Relaxed structures: Mo0.75W0.25Te2 on MoTeS

In the stack, the two sheets are strained by up to about 3% to share a cell.

The stack (Mo22S13Te37W3), relaxed in r2SCAN+rVV10:
75
Lattice="12.1826 0 0 -6.0913 10.5504 0 0 0 24.5135" pbc="T T F"
Te 7.028 0.27 7.009
Te 3.748 1.082 7.009
Te 0.468 1.894 7.009
Te 9.372 2.706 7.009
Te 6.091 3.517 7.01
Te 2.811 4.329 7.009
Te -0.468 5.14 7.008
Te 8.434 5.952 7.009
Te 5.154 6.763 7.009
Te 1.874 7.574 7.009
Te -1.406 8.386 7.009
Te -4.686 9.198 7.01
Te 4.217 10.009 7.01
Mo 0 0 8.892
Mo 8.902 0.81 8.889
Mo 5.622 1.624 8.889
Mo 2.343 2.435 8.889
Mo -0.937 3.245 8.889
Mo 7.966 4.057 8.889
Mo 4.687 4.871 8.889
Mo 1.406 5.682 8.887
Mo -1.874 6.492 8.888
Mo 7.029 7.304 8.891
Mo 3.749 8.116 8.89
Mo 0.467 8.928 8.888
Mo -2.812 9.739 8.89
S 2.814 4.333 10.346
S -0.467 5.138 10.34
S 1.869 7.577 10.343
S -1.408 8.383 10.348
S 7.025 0.27 10.354
S 3.75 1.084 10.354
S 0.473 1.895 10.351
S 9.372 2.703 10.353
S 6.093 3.517 10.356
S 8.435 5.947 10.351
S 5.153 6.765 10.352
S -4.685 9.197 10.355
S 4.214 10.011 10.354
Te 2.339 0.169 13.907
Te 8.432 0.172 13.908
Te -0.71 1.929 13.908
Te 5.389 1.928 13.906
Te 2.337 3.685 13.914
Te 8.428 3.687 13.908
Te -0.706 5.448 13.918
Te 5.387 5.441 13.906
Te -3.751 7.208 13.909
Te 2.343 7.199 13.916
Te -0.701 8.966 13.911
Te 5.389 8.96 13.907
Mo 0.308 0.173 15.715
Mo 6.401 0.168 15.717
W 3.356 1.927 15.716
Mo 9.45 1.929 15.717
Mo 0.307 3.683 15.718
Mo 6.399 3.689 15.717
W -2.738 5.446 15.716
Mo 3.359 5.444 15.718
Mo 0.309 7.207 15.719
Mo 6.399 7.201 15.716
Mo -2.732 8.963 15.716
W 3.356 8.963 15.716
Te 2.34 0.168 17.521
Te 8.431 0.172 17.521
Te -0.705 1.928 17.523
Te 5.388 1.928 17.521
Te 2.339 3.689 17.521
Te 8.431 3.685 17.521
Te -0.703 5.445 17.521
Te 5.386 5.445 17.523
Te -3.752 7.205 17.521
Te 2.339 7.202 17.521
Te -0.705 8.962 17.523
Te 5.388 8.962 17.521
